Relaxed surfaces of Ta13W3 (Amm2)

Miller indices refer to the conventional cell with roughly a = 6.6 Å, b = 9.3 Å, c = 9.3 Å. A slab's termination, or an adsorbate's site, needn't be the most stable one. Unless it was free, the lattice is the bulk crystal's, which may come from another functional.

A (001) slab (39 Ta and 9 W atoms), relaxed in r2SCAN with the first 16 atoms held:
48
Lattice="6.5292 0 0 0 9.2698 0 0 0 26.5895" pbc="T T F"
Ta 1.651 0 12.137
Ta 4.879 0 12.137
Ta 0 2.373 12.12
Ta 3.265 2.369 12.115
W 1.645 4.635 12.101
W 4.884 4.635 12.101
Ta 0 6.896 12.12
Ta 3.265 6.901 12.115
Ta 1.651 2.287 14.438
Ta 4.878 2.287 14.438
Ta 0 4.635 14.403
Ta 3.265 4.635 14.394
Ta 1.651 6.983 14.438
Ta 4.878 6.983 14.438
Ta 0 0 14.489
W 3.265 0 14.471
Ta 0 2.237 7.513
Ta 3.265 2.216 7.495
Ta 0 7.032 7.513
Ta 3.265 7.053 7.495
W 1.621 0 7.635
W 4.909 0 7.635
Ta 1.685 4.635 7.58
Ta 4.844 4.635 7.58
Ta 0 0 9.798
Ta 3.265 0 9.783
Ta 1.646 2.352 9.773
Ta 4.883 2.352 9.773
Ta 0 4.635 9.832
W 3.265 4.635 9.811
Ta 1.646 6.918 9.773
Ta 4.883 6.918 9.773
W 1.641 0 16.753
W 4.888 0 16.753
Ta 0 2.27 16.78
Ta 3.265 2.264 16.767
Ta 1.64 4.635 16.755
Ta 4.889 4.635 16.755
Ta 0 7 16.78
Ta 3.265 7.006 16.767
W 3.265 4.635 18.917
Ta 0 0 18.954
Ta 3.265 0 18.959
Ta 1.665 2.383 19.036
Ta 4.864 2.383 19.036
Ta 0 4.635 19.019
Ta 1.665 6.887 19.036
Ta 4.864 6.887 19.036

A (001) slab (39 Ta and 9 W atoms), relaxed in r2SCAN with the first 16 atoms held:
48
Lattice="6.5292 0 0 0 9.2698 0 0 0 26.5954" pbc="T T F"
Ta 1.651 2.287 12.145
Ta 4.878 2.287 12.145
Ta 0 4.635 12.109
Ta 3.265 4.635 12.101
Ta 1.651 6.983 12.145
Ta 4.878 6.983 12.145
Ta 0 0 12.196
W 3.265 0 12.178
W 1.645 0 14.458
W 4.884 0 14.458
Ta 0 2.262 14.477
Ta 3.265 2.266 14.472
Ta 1.651 4.635 14.495
Ta 4.879 4.635 14.495
Ta 0 7.008 14.477
Ta 3.265 7.004 14.472
Ta 0 0 7.592
Ta 3.265 0 7.57
Ta 1.66 2.347 7.551
Ta 4.869 2.347 7.551
Ta 0 4.635 7.616
Ta 1.66 6.923 7.551
Ta 4.869 6.923 7.551
W 3.265 4.635 7.713
Ta 0 2.364 9.818
Ta 3.265 2.355 9.827
W 1.637 4.635 9.832
W 4.892 4.635 9.832
Ta 0 6.906 9.818
Ta 3.265 6.914 9.827
Ta 1.647 0 9.853
Ta 4.883 0 9.853
Ta 0 0 16.757
Ta 3.265 0 16.761
Ta 1.647 2.337 16.807
Ta 4.882 2.337 16.807
Ta 0 4.635 16.796
W 3.265 4.635 16.796
Ta 1.647 6.933 16.807
Ta 4.882 6.933 16.807
W 1.664 4.635 18.943
W 4.865 4.635 18.943
Ta 1.616 0 19.035
Ta 4.913 0 19.035
Ta 0 2.409 19.077
Ta 3.265 2.394 19.093
Ta 0 6.861 19.077
Ta 3.265 6.876 19.093

A (111) slab (39 Ta and 9 W atoms), relaxed in r2SCAN with the first 16 atoms held:
48
Lattice="6.5659 0 0 0.0224 9.2597 0 0 0 26.5297" pbc="T T F"
Ta 4.888 0.001 12.08
Ta 0.026 2.282 12.14
Ta 3.238 2.288 12.134
Ta 1.66 4.626 12.137
Ta 4.904 4.629 12.134
Ta 0.034 6.966 12.086
Ta 3.247 6.968 12.084
W 1.658 9.256 12.093
Ta 0.005 0.004 14.406
Ta 3.218 0.01 14.399
W 1.636 2.316 14.426
Ta 4.888 2.329 14.421
Ta 0.026 4.589 14.45
W 3.251 4.599 14.44
Ta 1.66 6.902 14.425
Ta 4.904 6.905 14.422
Ta 3.264 2.399 7.532
Ta 1.695 0.033 7.56
Ta 4.857 0.005 7.605
Ta 0.012 2.368 7.553
W 1.622 4.615 7.631
Ta 4.937 4.64 7.556
Ta 0.093 6.918 7.59
Ta 3.202 6.897 7.561
Ta 1.653 2.29 9.794
Ta 4.908 2.305 9.796
Ta 0.016 4.648 9.805
Ta 3.257 4.655 9.789
W 1.655 6.972 9.791
Ta 4.912 6.98 9.778
Ta 0.041 9.244 9.81
W 3.275 9.253 9.801
Ta 3.234 2.319 16.721
Ta 6.57 2.311 16.736
W 1.635 4.598 16.731
Ta 4.896 4.605 16.728
Ta 3.252 6.894 16.749
Ta 1.646 9.243 16.746
Ta 4.912 9.236 16.745
Ta 6.579 6.899 16.762
Ta 0.068 4.634 18.948
W 1.656 6.967 18.916
W 3.264 9.2 18.895
Ta 1.663 2.219 19.016
Ta 4.863 2.251 18.976
Ta 3.174 4.639 18.959
Ta 4.877 6.966 18.997
Ta 6.581 9.184 19.001

A (010) slab (39 Ta and 9 W atoms), relaxed in r2SCAN with the first 16 atoms held:
48
Lattice="6.5292 0 0 0 9.3014 0 0 0 26.5432" pbc="T T F"
Ta 1.651 0.028 12.11
Ta 4.878 0.028 12.11
Ta 0 2.361 12.085
Ta 3.265 2.356 12.09
Ta 1.651 4.679 12.172
Ta 4.878 4.679 12.172
Ta 0 7.012 12.197
Ta 3.265 7.007 12.192
Ta 1.651 2.378 14.458
Ta 4.879 2.378 14.458
Ta 0 4.73 14.458
W 3.265 4.712 14.458
W 1.645 6.992 14.458
W 4.884 6.992 14.458
Ta 0 9.294 14.458
Ta 3.265 9.286 14.458
Ta 1.69 0.005 7.605
Ta 4.839 0.005 7.605
Ta 3.265 2.379 7.63
Ta 1.611 4.708 7.574
Ta 4.919 4.708 7.574
Ta 0 7.019 7.593
Ta 3.265 6.982 7.565
Ta 0 2.361 7.66
Ta 0 0.074 9.817
W 3.265 0.057 9.821
W 1.643 2.344 9.824
W 4.886 2.344 9.824
Ta 3.265 4.642 9.825
Ta 0 4.657 9.841
Ta 1.646 7.025 9.841
Ta 4.883 7.025 9.841
Ta 0 7.008 16.744
Ta 3.265 7.001 16.733
Ta 1.64 0.019 16.8
Ta 4.889 0.019 16.8
Ta 0 2.358 16.799
Ta 3.265 2.365 16.789
Ta 1.644 4.688 16.767
Ta 4.885 4.688 16.767
W 3.265 0.079 18.948
W 1.661 2.332 18.935
W 4.868 2.332 18.935
Ta 0 4.603 19.044
Ta 1.673 7.05 19.021
Ta 4.856 7.05 19.021
Ta 0 0.113 19.069
Ta 3.265 4.607 19.056

A (011) slab (26 Ta and 6 W atoms), relaxed in r2SCAN with the first 16 atoms held:
32
Lattice="6.5292 0 0 0 6.5659 0 0 0 26.348" pbc="T T F"
Ta 1.651 1.677 10.694
Ta 4.878 1.677 10.694
W 1.645 4.93 10.707
W 4.884 4.93 10.707
Ta 0 3.348 12.323
Ta 3.265 3.341 12.322
Ta 0 6.561 12.332
Ta 3.265 6.555 12.326
Ta 1.651 1.684 14.016
Ta 4.879 1.684 14.016
Ta 1.651 4.928 14.02
Ta 4.878 4.928 14.02
W 3.265 3.338 15.663
Ta 0 3.35 15.676
Ta 0 6.563 15.685
Ta 3.265 6.563 15.678
Ta 1.686 1.69 7.632
Ta 4.843 1.69 7.632
Ta 1.686 4.861 7.604
Ta 4.843 4.861 7.604
Ta 0 3.313 9.081
W 3.265 3.31 9.099
Ta 0 6.547 9.076
Ta 3.265 6.545 9.084
Ta 1.644 1.695 17.307
Ta 4.885 1.695 17.307
W 1.643 4.956 17.294
W 4.886 4.956 17.294
Ta 0 3.417 18.724
Ta 3.265 3.414 18.746
Ta 0 6.537 18.731
Ta 3.265 6.535 18.728
